Relaxed structures from a DFT study of the reaction O-H* + Si(OEt)4 → O-Si(OEt)3* + EtOH (first ligand exchange) on α-cristobalite SiO2(101) with 4.9 single silanols per nm²

They can include metastable forms and reference structures, such as a clean host or a free molecule. Learned potentials proposed many of the starting structures, and made any amorphous part.

A slab (C8H36O68Si33), relaxed in r2SCAN+rVV10 with the first 40 atoms held:
145
Lattice="12.8567 0 0 -2.0524 12.6918 0 0 0 27.5" pbc="T T F"
H 7.08 2.814 6
H 3.353 5.987 6
H -0.375 9.16 6
H 8.755 12.333 6
H 1.73 0.184 6.474
H 10.859 3.357 6.474
H 7.132 6.53 6.474
H 3.405 9.703 6.474
O 5.86 1.102 7.332
O 2.133 4.275 7.332
O 11.262 7.448 7.332
O 7.535 10.621 7.332
Si 6.589 2.542 7.355
Si 2.862 5.715 7.355
Si -0.866 8.888 7.355
Si 8.264 12.061 7.355
Si 2.254 0.295 7.843
O 9.267 0.518 7.773
Si 11.383 3.467 7.843
O 5.539 3.691 7.773
Si 7.656 6.64 7.843
O 1.812 6.864 7.773
Si 3.929 9.813 7.843
O 10.941 10.037 7.773
O 0 2.816 7.898
O 9.129 5.989 7.898
O 5.402 9.162 7.898
O 1.675 12.335 7.898
Si 5.232 0.017 8.345
O 2.383 1.84 8.29
Si 1.505 3.19 8.345
O 11.512 5.013 8.29
Si 10.634 6.363 8.345
O 7.785 8.186 8.29
Si 6.907 9.536 8.345
O 4.058 11.358 8.29
O 7.806 2.577 8.414
O 4.078 5.75 8.414
O 0.351 8.923 8.414
O 9.481 12.096 8.414
Si 9.109 1.721 8.849
Si 5.379 4.892 8.85
Si 10.774 11.237 8.848
O 10.407 2.68 8.862
O 6.68 5.849 8.864
Si 1.65 8.066 8.855
O 2.954 9.019 8.864
O -0.775 12.187 8.866
O 5.243 0.637 9.839
O 1.533 3.831 9.823
O 10.665 7.007 9.823
O 6.926 10.165 9.828
O 5.202 4.303 10.344
O 10.51 10.659 10.331
O 8.951 1.149 10.35
O 1.462 7.504 10.36
O 0.108 2.144 11.242
O 9.186 5.357 11.227
Si 4.594 0.391 11.298
Si 0.873 3.571 11.265
Si 9.989 6.763 11.26
O 5.467 8.547 11.297
Si 6.272 9.952 11.284
O 1.741 11.676 11.268
O -0.156 4.77 11.602
O 8.976 7.968 11.602
O 5.283 11.184 11.604
O 3.602 1.617 11.654
Si 11.053 10.835 11.843
Si 9.437 1.381 11.877
Si 5.678 4.535 11.874
Si 1.932 7.701 11.899
O -0.341 10.173 11.945
O 7.146 3.916 12.147
O 3.402 7.083 12.14
O 10.899 0.761 12.156
O 9.554 2.952 12.237
O 5.796 6.105 12.22
O -1.647 12.394 12.236
O 2.039 9.261 12.313
O 5.757 0.38 12.425
Si 12.459 1.094 12.377
O 2.03 3.599 12.392
Si 8.693 4.309 12.364
O 11.145 6.755 12.394
Si 4.947 7.468 12.393
O 7.447 9.963 12.395
Si 1.156 10.619 12.354
Si -0.386 5.897 12.743
O 8.366 0.642 12.828
Si 3.359 2.761 12.779
O 4.631 3.767 12.836
O 0.88 6.899 12.837
Si 8.753 9.087 12.755
O 10.035 10.069 12.843
Si 5.081 12.29 12.774
O -0.133 1.754 13.846
O 8.917 4.985 13.836
O 1.136 11.309 13.809
O 5.119 8.067 13.894
H 0.782 1.704 14.162
O 3.023 2.131 14.231
H 6.135 2.151 14.239
H 9.83 4.964 14.156
O -0.729 5.174 14.165
H 6.016 8.287 14.175
O 8.415 8.359 14.173
O 5.039 11.618 14.241
H -0.344 4.303 14.315
H 8.706 7.447 14.277
H 1.803 11.157 14.502
H 4.242 11.174 14.563
H 3.708 1.599 14.687
H 2.939 8.558 15.032
C 6.161 1.937 15.308
H 1.229 8.996 15.256
O 5.114 0.962 15.549
H 7.124 1.481 15.541
C 2.161 8.759 15.77
H 0.081 12.491 15.766
H 8.806 0.045 15.943
H 4.956 3.624 15.884
H 6.698 3.924 15.877
O 2.857 11.076 15.916
C 5.928 3.188 16.118
H 2.003 7.849 16.352
H 0.847 0.605 16.666
C 2.576 9.877 16.693
H 5.408 10.809 16.662
Si 3.112 12.513 16.715
C 1.77 0.031 16.769
H 7.727 11.686 16.971
C 6.864 12.356 16.959
H 3.028 1.76 17.057
H 5.976 2.974 17.188
H 3.482 9.611 17.245
H -0.522 11.785 17.274
H 1.791 10.117 17.415
C 5.63 11.598 17.385
O 4.507 12.48 17.513
H 9.112 0.494 17.639
C 2.785 0.822 17.565
O 3.989 0.078 17.79
H 5.778 11.137 18.365
H 2.396 1.068 18.555

A slab (C8H36O68Si33), relaxed in r2SCAN+rVV10 with the first 40 atoms held:
145
Lattice="12.8567 0 0 -2.0524 12.6918 0 0 0 27.5" pbc="T T F"
H 7.08 2.814 6
H 3.353 5.987 6
H -0.375 9.16 6
H 8.755 12.333 6
H 1.73 0.184 6.474
H 10.859 3.357 6.474
H 7.132 6.53 6.474
H 3.405 9.703 6.474
O 5.86 1.102 7.332
O 2.133 4.275 7.332
O 11.262 7.448 7.332
O 7.535 10.621 7.332
Si 6.589 2.542 7.355
Si 2.862 5.715 7.355
Si -0.866 8.888 7.355
Si 8.264 12.061 7.355
Si 2.254 0.295 7.843
O 9.267 0.518 7.773
Si 11.383 3.467 7.843
O 5.539 3.691 7.773
Si 7.656 6.64 7.843
O 1.812 6.864 7.773
Si 3.929 9.813 7.843
O 10.941 10.037 7.773
O 0 2.816 7.898
O 9.129 5.989 7.898
O 5.402 9.162 7.898
O 1.675 12.335 7.898
Si 5.232 0.017 8.345
O 2.383 1.84 8.29
Si 1.505 3.19 8.345
O 11.512 5.013 8.29
Si 10.634 6.363 8.345
O 7.785 8.186 8.29
Si 6.907 9.536 8.345
O 4.058 11.358 8.29
O 7.806 2.577 8.414
O 4.078 5.75 8.414
O 0.351 8.923 8.414
O 9.481 12.096 8.414
Si 9.11 1.721 8.848
Si 10.774 11.237 8.848
O 10.407 2.681 8.863
Si 5.379 4.892 8.85
O 6.68 5.848 8.863
Si 1.65 8.066 8.855
O 2.954 9.02 8.864
O -0.775 12.187 8.866
O 5.246 0.634 9.841
O 1.532 3.836 9.82
O 10.669 7.007 9.822
O 6.921 10.168 9.829
O 8.951 1.148 10.348
O 5.204 4.302 10.345
O 10.511 10.661 10.332
O 1.461 7.503 10.36
O 0.114 2.143 11.238
O 9.188 5.359 11.225
Si 4.598 0.39 11.301
Si 0.874 3.573 11.262
Si 9.992 6.764 11.259
O 5.47 8.545 11.297
Si 6.272 9.952 11.287
O 1.747 11.675 11.277
O -0.159 4.768 11.602
O 8.981 7.971 11.597
O 5.283 11.179 11.622
O 3.605 1.618 11.654
Si 11.055 10.836 11.844
Si 9.439 1.383 11.874
Si 5.682 4.533 11.874
Si 1.934 7.697 11.898
O -0.339 10.174 11.947
O 10.901 0.762 12.15
O 7.15 3.914 12.147
O 3.405 7.078 12.136
O 9.559 2.954 12.232
O 5.8 6.102 12.221
O -1.644 12.395 12.239
O 2.04 9.255 12.315
O 5.759 0.383 12.431
Si 12.461 1.095 12.374
O 2.034 3.607 12.384
Si 8.697 4.31 12.362
O 11.146 6.757 12.394
Si 4.949 7.465 12.391
O 7.449 9.961 12.396
Si 1.159 10.614 12.358
Si -0.386 5.896 12.742
O 8.368 0.648 12.827
Si 3.36 2.765 12.775
O 4.636 3.764 12.838
O 0.883 6.894 12.838
Si 8.757 9.086 12.753
O 10.038 10.07 12.844
Si 5.084 12.294 12.785
O -0.134 1.76 13.841
O 8.921 4.984 13.834
O 1.136 11.295 13.817
O 5.12 8.06 13.892
H 0.78 1.711 14.159
O 3.011 2.136 14.224
H 9.835 4.967 14.153
O -0.73 5.173 14.164
H 6.015 8.286 14.174
O 8.423 8.353 14.169
H 6.164 2.126 14.288
H -0.346 4.302 14.314
H 8.71 7.439 14.267
O 5.048 11.641 14.26
H 1.806 11.149 14.509
H 4.257 11.207 14.608
H 3.694 1.606 14.685
H 3.027 8.574 15.084
H 1.299 8.967 15.247
C 6.135 1.933 15.36
O 5.071 0.97 15.567
H 7.085 1.476 15.644
H -0.036 12.516 15.643
H 4.919 3.64 15.842
C 2.219 8.758 15.794
H 6.662 3.927 15.915
O 2.847 11.094 15.953
C 5.875 3.201 16.134
H 2.066 7.846 16.374
H 0.697 0.627 16.503
H 6.011 12.318 16.505
C 1.617 0.051 16.634
C 2.57 9.89 16.724
Si 2.996 12.542 16.754
H 2.876 1.773 16.971
H -0.692 11.803 17.125
H 5.868 3.01 17.209
H 3.462 9.653 17.311
H 5.45 10.861 17.315
H 1.752 10.111 17.415
C 5.588 11.94 17.438
C 2.606 0.835 17.467
O 3.792 0.079 17.736
O 4.314 12.554 17.68
H 2.182 1.083 18.442
H 7.463 11.763 18.463
C 6.49 12.236 18.61
H 8.692 0.619 18.712
H 6.056 11.86 19.536

A slab (C8H36O68Si33), relaxed in r2SCAN+rVV10 with the first 40 atoms held:
145
Lattice="12.8567 0 0 -2.0524 12.6918 0 0 0 27.5" pbc="T T F"
H 7.08 2.814 6
H 3.353 5.987 6
H -0.375 9.16 6
H 8.755 12.333 6
H 1.73 0.184 6.474
H 10.859 3.357 6.474
H 7.132 6.53 6.474
H 3.405 9.703 6.474
O 5.86 1.102 7.332
O 2.133 4.275 7.332
O 11.262 7.448 7.332
O 7.535 10.621 7.332
Si 6.589 2.542 7.355
Si 2.862 5.715 7.355
Si -0.866 8.888 7.355
Si 8.264 12.061 7.355
Si 2.254 0.295 7.843
O 9.267 0.518 7.773
Si 11.383 3.467 7.843
O 5.539 3.691 7.773
Si 7.656 6.64 7.843
O 1.812 6.864 7.773
Si 3.929 9.813 7.843
O 10.941 10.037 7.773
O 0 2.816 7.898
O 9.129 5.989 7.898
O 5.402 9.162 7.898
O 1.675 12.335 7.898
Si 5.232 0.017 8.345
O 2.383 1.84 8.29
Si 1.505 3.19 8.345
O 11.512 5.013 8.29
Si 10.634 6.363 8.345
O 7.785 8.186 8.29
Si 6.907 9.536 8.345
O 4.058 11.358 8.29
O 7.806 2.577 8.414
O 4.078 5.75 8.414
O 0.351 8.923 8.414
O 9.481 12.096 8.414
Si 9.11 1.721 8.848
Si 10.774 11.237 8.848
O 10.407 2.681 8.862
Si 5.379 4.891 8.851
O 6.68 5.848 8.864
Si 1.65 8.065 8.854
O 2.953 9.019 8.864
O -0.774 12.187 8.866
O 5.246 0.633 9.843
O 1.534 3.841 9.816
O 10.671 7.007 9.822
O 6.919 10.161 9.832
O 8.954 1.149 10.348
O 5.202 4.302 10.347
O 10.512 10.666 10.334
O 1.456 7.493 10.354
O 0.127 2.132 11.226
O 9.189 5.356 11.22
Si 4.604 0.383 11.305
Si 0.877 3.568 11.257
Si 9.995 6.761 11.258
O 5.474 8.541 11.31
Si 6.278 9.947 11.295
O 1.755 11.666 11.27
O -0.165 4.754 11.6
O 8.985 7.967 11.599
O 5.293 11.176 11.634
O 3.606 1.605 11.666
Si 11.059 10.835 11.846
Si 9.443 1.383 11.873
Si 5.683 4.528 11.876
Si 1.933 7.681 11.89
O -0.335 10.173 11.94
O 10.908 0.764 12.146
O 7.153 3.91 12.143
O 3.404 7.063 12.121
O 9.565 2.955 12.231
O 5.799 6.096 12.229
O -1.64 12.392 12.25
O 2.041 9.24 12.304
Si 1.167 10.602 12.349
O 5.763 0.374 12.437
Si 12.467 1.096 12.369
O 2.041 3.608 12.373
Si 8.699 4.308 12.358
O 11.149 6.748 12.393
Si 4.944 7.458 12.396
O 7.458 9.953 12.4
Si -0.386 5.883 12.741
O 8.372 0.65 12.823
Si 3.359 2.762 12.777
O 4.642 3.753 12.843
O 0.885 6.878 12.833
Si 8.766 9.079 12.759
O 10.045 10.065 12.846
Si 5.091 12.29 12.798
O -0.127 1.779 13.829
O 8.92 4.987 13.829
O 1.16 11.284 13.808
O 5.086 8.045 13.902
H 0.792 1.746 14.138
H 9.835 4.974 14.146
O 2.986 2.151 14.229
O -0.728 5.156 14.162
H 5.965 8.323 14.186
O 8.447 8.343 14.175
H 6.168 1.966 14.34
H -0.373 4.268 14.288
H 8.696 7.415 14.251
O 5.057 11.646 14.272
H 1.815 11.094 14.501
H 3.66 1.647 14.73
H 4.244 11.311 14.677
H 2.775 8.655 14.85
C 6.123 1.856 15.424
H -0.162 12.376 15.497
H 1.206 9.006 15.614
O 4.962 1.026 15.703
H 7.02 1.326 15.749
H 5.066 3.697 15.763
H 6.827 3.833 15.817
C 2.255 8.768 15.801
O 2.88 11.103 15.925
C 5.98 3.2 16.092
H 0.5 0.397 16.324
H 2.303 7.81 16.322
C -0.614 12.55 16.475
C 2.916 9.832 16.638
H 3.965 9.598 16.831
Si 2.851 12.509 16.793
H 2.607 1.618 16.921
H -0.847 11.582 16.923
H 5.958 3.103 17.179
C 2.352 0.656 17.376
H 2.405 9.959 17.597
O 1.508 12.633 17.677
O 4.133 12.446 17.771
H 1.876 0.854 18.338
H 7.255 1.097 18.877
C 6.339 0.508 18.977
H 5.499 1.201 19.099
H 5.197 11.561 20.026
C 4.371 12.26 20.157
H 3.445 11.691 20.255
H 6.584 0.129 21.079

A slab (C8H36O68Si33), relaxed in r2SCAN+rVV10 with the first 40 atoms held:
145
Lattice="12.8567 0 0 -2.0524 12.6918 0 0 0 27.5" pbc="T T F"
H 7.08 2.814 6
H 3.353 5.987 6
H -0.375 9.16 6
H 8.755 12.333 6
H 1.73 0.184 6.474
H 10.859 3.357 6.474
H 7.132 6.53 6.474
H 3.405 9.703 6.474
O 5.86 1.102 7.332
O 2.133 4.275 7.332
O 11.262 7.448 7.332
O 7.535 10.621 7.332
Si 6.589 2.542 7.355
Si 2.862 5.715 7.355
Si -0.866 8.888 7.355
Si 8.264 12.061 7.355
Si 2.254 0.294 7.843
O 9.266 0.518 7.774
Si 11.383 3.467 7.843
O 5.539 3.691 7.774
Si 7.656 6.64 7.843
O 1.812 6.864 7.774
Si 3.929 9.813 7.843
O 10.942 10.037 7.774
O 0 2.816 7.898
O 9.129 5.989 7.898
O 5.402 9.162 7.898
O 1.675 12.335 7.898
Si 5.232 0.017 8.345
O 2.383 1.84 8.29
Si 1.505 3.19 8.345
O 11.512 5.013 8.29
Si 10.634 6.363 8.345
O 7.785 8.186 8.29
Si 6.907 9.536 8.345
O 4.058 11.358 8.29
O 7.806 2.577 8.414
O 4.078 5.75 8.414
O 0.351 8.923 8.414
O 9.48 12.096 8.414
Si 1.651 8.067 8.849
Si 10.775 11.239 8.847
Si 9.107 1.719 8.852
O 10.408 2.677 8.863
Si 5.374 4.889 8.853
O 6.68 5.843 8.866
O 2.954 9.02 8.866
O -0.773 12.188 8.866
O 5.293 0.645 9.829
O 1.552 3.831 9.824
O 10.654 6.981 9.839
O 6.914 10.172 9.827
O 8.937 1.138 10.347
O 5.152 4.303 10.343
O 1.449 7.505 10.35
O 10.538 10.67 10.339
O 0.148 2.11 11.212
O 1.818 11.649 11.234
Si 4.662 0.369 11.282
Si 0.904 3.54 11.265
O 9.212 5.329 11.285
Si 10.012 6.735 11.299
O 5.566 8.467 11.284
Si 6.309 9.908 11.299
O 3.621 1.561 11.615
O -0.133 4.723 11.626
O 9.023 7.95 11.669
O 5.269 11.082 11.682
Si -1.754 10.838 11.843
Si 9.435 1.347 11.874
Si 5.67 4.476 11.867
Si 1.96 7.685 11.874
O -0.285 10.178 11.941
O 7.137 3.83 12.031
O 10.914 0.732 12.096
O 3.429 7.045 12.061
Si 12.461 1.083 12.35
O 9.549 2.913 12.253
O 5.789 6.03 12.274
O 2.077 9.237 12.313
Si 1.225 10.613 12.322
O -1.612 12.394 12.262
O 5.805 0.372 12.42
O 2.064 3.553 12.395
Si 8.656 4.254 12.369
O 11.187 6.704 12.417
Si 4.975 7.424 12.372
O 7.51 9.953 12.376
O 8.398 0.571 12.828
Si 3.382 2.682 12.753
O 4.641 3.692 12.848
Si -0.333 5.86 12.76
O 0.919 6.884 12.823
Si 8.815 9.1 12.797
Si 5.098 12.237 12.815
O 10.118 10.057 12.856
O -0.183 1.788 13.81
O 5.194 8.1 13.828
O 1.313 11.366 13.762
O 8.699 4.874 13.866
H 0.726 1.774 14.141
H 3.335 1.027 14.242
O 3.046 1.947 14.173
H -0.498 4.197 14.236
O -0.532 5.161 14.217
H 9.522 5.256 14.186
H -0.733 8.476 14.349
O 8.622 8.47 14.277
O 5 11.632 14.306
H 2.492 5.795 14.371
H 4.511 7.897 14.499
H 7.727 8.175 14.481
H 1.136 10.74 14.494
H 4.53 10.808 14.483
H 4.774 5.419 15.335
O 0.913 9.195 15.33
C 2.725 6.073 15.399
O 3.077 7.477 15.392
C -0.419 8.63 15.384
H -1.358 10.549 15.592
H 3.628 4.194 15.873
C 3.875 5.256 15.932
H -0.379 7.657 15.88
H 2.926 11.927 15.939
H 1.817 5.933 15.993
O 3.321 9.914 16.023
Si 2.253 8.693 16.101
H 10.49 9.184 16.064
C -1.35 9.578 16.093
C 3.07 11.163 16.706
H 4.097 5.505 16.972
H 5.154 11.571 16.985
H -1.045 9.717 17.132
H 2.148 11.083 17.293
O 1.772 8.285 17.596
C 4.248 11.5 17.586
H 4.082 12.461 18.076
H 3.647 7.584 18.176
H 4.389 10.74 18.355
H 1.986 5.734 18.454
C 2.655 7.778 18.603
C 2.075 6.52 19.206
H 2.769 8.554 19.365
H 1.084 6.719 19.615
H 2.717 6.156 20.01

A slab (C6H30O67Si33), relaxed in r2SCAN+rVV10 with the first 40 atoms held:
136
Lattice="12.8567 0 0 -2.0524 12.6918 0 0 0 27.5" pbc="T T F"
H 7.08 2.814 6
H 3.353 5.987 6
H -0.375 9.16 6
H 8.755 12.333 6
H 1.73 0.184 6.474
H 10.859 3.357 6.474
H 7.132 6.53 6.474
H 3.405 9.703 6.474
O 5.86 1.102 7.332
O 2.133 4.275 7.332
O 11.262 7.448 7.332
O 7.535 10.621 7.332
Si 6.589 2.542 7.355
Si 2.862 5.715 7.355
Si -0.866 8.888 7.355
Si 8.264 12.061 7.355
Si 2.254 0.295 7.843
O 9.267 0.518 7.773
Si 11.383 3.467 7.843
O 5.539 3.691 7.773
Si 7.656 6.64 7.843
O 1.812 6.864 7.773
Si 3.929 9.813 7.843
O 10.941 10.037 7.773
O 0 2.816 7.898
O 9.129 5.989 7.898
O 5.402 9.162 7.898
O 1.675 12.335 7.898
Si 5.232 0.017 8.345
O 2.383 1.84 8.29
Si 1.505 3.19 8.345
O 11.512 5.013 8.29
Si 10.634 6.363 8.345
O 7.785 8.186 8.29
Si 6.907 9.536 8.345
O 4.058 11.358 8.29
O 7.806 2.577 8.414
O 4.078 5.75 8.414
O 0.351 8.923 8.414
O 9.481 12.096 8.414
Si 9.11 1.722 8.85
Si 10.773 11.238 8.845
O 10.408 2.681 8.862
Si 5.377 4.889 8.853
O 6.679 5.847 8.864
Si 1.65 8.065 8.854
O 2.952 9.021 8.865
O -0.773 12.185 8.867
O 5.25 0.626 9.846
O 1.528 3.845 9.813
O 10.682 7.01 9.819
O 6.919 10.168 9.83
O 5.189 4.292 10.343
O 10.5 10.665 10.329
O 8.959 1.156 10.353
O 1.463 7.503 10.361
O 0.157 2.119 11.235
O 9.211 5.335 11.196
Si 4.62 0.378 11.312
Si 0.889 3.565 11.261
Si 10.004 6.745 11.251
O 5.472 8.523 11.27
Si 6.272 9.934 11.288
O 1.759 11.661 11.277
O -0.165 4.738 11.615
O 8.982 7.944 11.588
O 3.612 1.59 11.675
O 5.285 11.152 11.654
Si 11.04 10.826 11.841
Si 9.446 1.382 11.882
Si 5.682 4.508 11.872
Si 1.932 7.679 11.901
O -0.352 10.156 11.93
O 10.916 0.769 12.145
O 7.16 3.905 12.108
O 3.407 7.079 12.143
O 5.795 6.08 12.214
O 9.566 2.951 12.255
Si 8.7 4.306 12.345
O 2.016 9.237 12.338
Si 1.146 10.597 12.327
O -1.647 12.376 12.265
O 5.771 0.356 12.446
Si 12.476 1.094 12.379
O 2.067 3.626 12.359
O 11.154 6.743 12.39
Si 4.959 7.451 12.376
O 7.449 9.919 12.397
Si -0.387 5.873 12.75
Si 8.76 9.05 12.749
O 8.379 0.636 12.824
Si 3.364 2.751 12.782
O 4.654 3.73 12.849
O 0.887 6.867 12.837
O 10.034 10.046 12.841
Si 5.1 12.274 12.818
O -0.116 1.772 13.838
O 8.904 5.028 13.799
O 1.141 11.277 13.787
O 5.157 8.058 13.868
H 0.812 1.797 14.124
H 6.06 8.258 14.145
O 2.935 2.134 14.214
H 9.802 4.978 14.156
O -0.732 5.165 14.177
H 8.661 7.357 14.205
O 8.462 8.301 14.165
H -0.378 4.281 14.324
O 5.08 11.656 14.3
H 4.377 11.068 14.629
H 3.475 1.439 14.651
H -0.328 8.912 14.669
H 6.393 1.707 15.019
H 3.002 8.39 15.062
H -1.195 11.217 15.145
H 10.894 8.856 15.328
Si 1.682 11.343 15.307
O 4.263 0.182 15.495
C -0.929 9.115 15.559
O 2.979 10.391 15.551
H 5.159 2.694 15.823
C 5.887 1.894 15.966
C 2.928 9.005 15.959
C -0.843 10.571 15.957
O 0.497 10.941 16.322
H -0.58 8.471 16.368
H 1.966 8.82 16.444
H 5.023 8.975 16.419
C 5.228 0.635 16.472
H 3.914 12.536 16.622
H 6.631 2.235 16.688
H -1.461 10.771 16.834
C 4.075 8.731 16.898
H 4.09 7.673 17.164
H 4.701 0.811 17.414
H 3.98 9.32 17.811

A slab (C6H30O67Si33), relaxed in r2SCAN+rVV10 with the first 40 atoms held:
136
Lattice="12.8567 0 0 -2.0524 12.6918 0 0 0 27.5" pbc="T T F"
H 7.08 2.814 6
H 3.353 5.987 6
H -0.375 9.16 6
H 8.755 12.333 6
H 1.73 0.184 6.474
H 10.859 3.357 6.474
H 7.132 6.53 6.474
H 3.405 9.703 6.474
O 5.86 1.102 7.332
O 2.133 4.275 7.332
O 11.262 7.448 7.332
O 7.535 10.621 7.332
Si 6.589 2.542 7.355
Si 2.862 5.715 7.355
Si -0.866 8.888 7.355
Si 8.264 12.061 7.355
Si 2.254 0.295 7.843
O 9.267 0.518 7.773
Si 11.383 3.467 7.843
O 5.539 3.691 7.773
Si 7.656 6.64 7.843
O 1.812 6.864 7.773
Si 3.929 9.813 7.843
O 10.941 10.037 7.773
O 0 2.816 7.898
O 9.129 5.989 7.898
O 5.402 9.162 7.898
O 1.675 12.335 7.898
Si 5.232 0.017 8.345
O 2.383 1.84 8.29
Si 1.505 3.19 8.345
O 11.512 5.013 8.29
Si 10.634 6.363 8.345
O 7.785 8.186 8.29
Si 6.907 9.536 8.345
O 4.058 11.358 8.29
O 7.806 2.577 8.414
O 4.078 5.75 8.414
O 0.351 8.923 8.414
O 9.481 12.096 8.414
Si 9.11 1.722 8.849
Si 10.773 11.238 8.845
O 10.408 2.681 8.862
Si 5.377 4.89 8.853
O 6.679 5.847 8.864
Si 1.651 8.065 8.855
O 2.952 9.021 8.865
O -0.773 12.185 8.867
O 5.247 0.621 9.848
O 1.533 3.848 9.812
O 10.678 7.011 9.82
O 6.92 10.169 9.829
O 5.191 4.292 10.344
O 10.5 10.665 10.329
O 8.957 1.154 10.351
O 1.466 7.504 10.362
O 0.16 2.12 11.224
O 9.208 5.337 11.199
Si 4.623 0.381 11.318
Si 0.891 3.566 11.256
Si 10.003 6.746 11.253
O 5.474 8.527 11.274
Si 6.274 9.938 11.288
O 1.761 11.665 11.301
O -0.166 4.739 11.607
O 8.982 7.945 11.597
O 5.286 11.157 11.649
O 3.617 1.595 11.678
Si 11.043 10.827 11.839
Si 9.448 1.382 11.879
Si 5.683 4.511 11.872
Si 1.934 7.679 11.903
O -0.351 10.155 11.927
O 10.92 0.77 12.137
O 7.16 3.904 12.112
O 3.41 7.081 12.145
O 9.569 2.951 12.248
O 5.799 6.083 12.211
Si 8.701 4.305 12.347
O 2.016 9.235 12.343
Si 1.143 10.593 12.34
O -1.644 12.379 12.258
O 5.779 0.364 12.447
Si 12.479 1.097 12.369
O 2.065 3.626 12.358
O 11.156 6.742 12.389
Si 4.962 7.453 12.379
O 7.454 9.93 12.394
Si -0.386 5.87 12.745
O 8.386 0.637 12.825
Si 3.364 2.756 12.783
O 0.889 6.863 12.837
Si 8.76 9.057 12.752
O 10.039 10.047 12.842
Si 5.106 12.276 12.817
O 4.653 3.738 12.851
O -0.115 1.782 13.825
O 8.909 5.018 13.804
O 1.117 11.255 13.81
O 5.162 8.057 13.872
H 0.811 1.805 14.117
H 6.067 8.252 14.147
O 2.936 2.14 14.216
H 9.809 4.968 14.155
O -0.73 5.156 14.17
H 8.683 7.388 14.238
O 8.448 8.322 14.172
H -0.381 4.269 14.31
O 5.087 11.653 14.295
H 4.387 11.057 14.618
H 3.48 1.449 14.653
H 6.418 1.722 14.981
H -1.609 11.972 15.017
H 2.988 8.382 15.05
H -0.588 9.699 15.206
Si 1.696 11.359 15.314
O 4.294 0.192 15.479
O 2.986 10.387 15.524
H 10.099 10.808 15.681
H 5.19 2.703 15.8
C 5.921 1.905 15.934
C 2.905 9.006 15.941
C -1.82 11.333 15.876
C -0.705 10.339 16.088
C 5.271 0.644 16.445
H 1.93 8.836 16.408
H 4.988 8.937 16.445
O 0.532 11.013 16.373
H 6.672 2.246 16.649
H 3.959 12.546 16.583
H 10.911 11.965 16.756
C 4.025 8.718 16.907
H -0.908 9.694 16.945
H 4.013 7.662 17.185
H 4.754 0.817 17.393
H 3.923 9.319 17.812

A slab (C6H30O67Si33), relaxed in r2SCAN+rVV10 with the first 40 atoms held:
136
Lattice="12.8567 0 0 -2.0524 12.6918 0 0 0 27.5" pbc="T T F"
H 7.08 2.814 6
H 3.353 5.987 6
H -0.375 9.16 6
H 8.755 12.333 6
H 1.73 0.184 6.474
H 10.859 3.357 6.474
H 7.132 6.53 6.474
H 3.405 9.703 6.474
O 5.86 1.102 7.332
O 2.133 4.275 7.332
O 11.262 7.448 7.332
O 7.535 10.621 7.332
Si 6.589 2.542 7.355
Si 2.862 5.715 7.355
Si -0.866 8.888 7.355
Si 8.264 12.061 7.355
Si 2.254 0.295 7.843
O 9.267 0.518 7.773
Si 11.383 3.467 7.843
O 5.539 3.691 7.773
Si 7.656 6.64 7.843
O 1.812 6.864 7.773
Si 3.929 9.813 7.843
O 10.941 10.037 7.773
O 0 2.816 7.898
O 9.129 5.989 7.898
O 5.402 9.162 7.898
O 1.675 12.335 7.898
Si 5.232 0.017 8.345
O 2.383 1.84 8.29
Si 1.505 3.19 8.345
O 11.512 5.013 8.29
Si 10.634 6.363 8.345
O 7.785 8.186 8.29
Si 6.907 9.536 8.345
O 4.058 11.358 8.29
O 7.806 2.577 8.414
O 4.078 5.75 8.414
O 0.351 8.923 8.414
O 9.481 12.096 8.414
Si 10.772 11.238 8.846
Si 9.109 1.721 8.851
O 10.408 2.679 8.862
Si 5.378 4.89 8.851
O 6.679 5.847 8.864
Si 1.651 8.066 8.855
O 2.953 9.022 8.864
O -0.773 12.184 8.868
O 5.249 0.626 9.844
O 1.531 3.843 9.815
O 10.678 7.006 9.822
O 6.919 10.177 9.825
O 5.191 4.289 10.34
O 10.495 10.664 10.329
O 8.953 1.153 10.354
O 1.473 7.509 10.364
O 0.159 2.114 11.232
O 9.225 5.325 11.21
Si 4.623 0.381 11.312
Si 0.89 3.56 11.26
Si 10.011 6.739 11.259
O 5.497 8.516 11.264
Si 6.281 9.935 11.286
O 1.768 11.661 11.291
O -0.165 4.732 11.614
O 8.987 7.935 11.604
O 3.614 1.592 11.671
O 5.278 11.138 11.658
Si 11.045 10.819 11.838
Si 9.445 1.366 11.884
Si 5.69 4.506 11.867
Si 1.945 7.684 11.904
O -0.346 10.152 11.91
O 10.918 0.755 12.135
O 7.165 3.896 12.101
O 3.425 7.094 12.146
O 5.808 6.076 12.209
O 9.565 2.933 12.264
Si 1.142 10.598 12.335
O -1.642 12.37 12.262
O 5.783 0.366 12.436
Si 12.476 1.084 12.37
O 2.064 3.62 12.364
Si 8.704 4.293 12.352
O 11.168 6.742 12.392
Si 4.982 7.451 12.375
O 2.018 9.24 12.352
O 7.467 9.937 12.385
Si -0.374 5.87 12.748
O 8.389 0.608 12.832
Si 3.369 2.754 12.778
O 4.657 3.736 12.844
O 0.905 6.857 12.832
Si 8.764 9.054 12.755
O 10.049 10.037 12.845
Si 5.095 12.263 12.819
O -0.123 1.761 13.833
O 8.901 5.003 13.811
O 1.105 11.279 13.794
O 5.19 8.059 13.864
H 0.804 1.789 14.121
H 6.093 8.251 14.15
O 2.963 2.132 14.215
H 9.797 4.953 14.172
O -0.709 5.163 14.179
O 8.427 8.324 14.17
H -0.361 4.274 14.317
H 8.683 7.398 14.255
O 5.054 11.639 14.301
H 3.544 1.446 14.619
H 4.34 11.068 14.62
H 3.125 8.511 14.84
H 6.582 1.719 15.069
H 0.628 8.686 15.146
H -1.091 11.949 15.054
O 4.411 0.208 15.35
Si 1.642 11.428 15.312
H 5.273 2.718 15.727
O 2.8 10.356 15.67
C 2.695 8.913 15.756
C 5.983 1.921 15.957
H 1.32 7.308 15.988
C 1.29 8.4 15.967
C -0.901 11.854 16.129
O 0.411 11.314 16.347
C 5.275 0.67 16.413
H 1.705 1.228 16.429
H -1.609 11.123 16.525
H 3.345 8.619 16.582
H 3.939 12.57 16.641
H -0.013 0.881 16.668
H 6.649 2.275 16.746
C 0.996 0.496 16.825
H 0.861 8.76 16.9
H 4.661 0.857 17.3
H 1.171 0.391 17.897
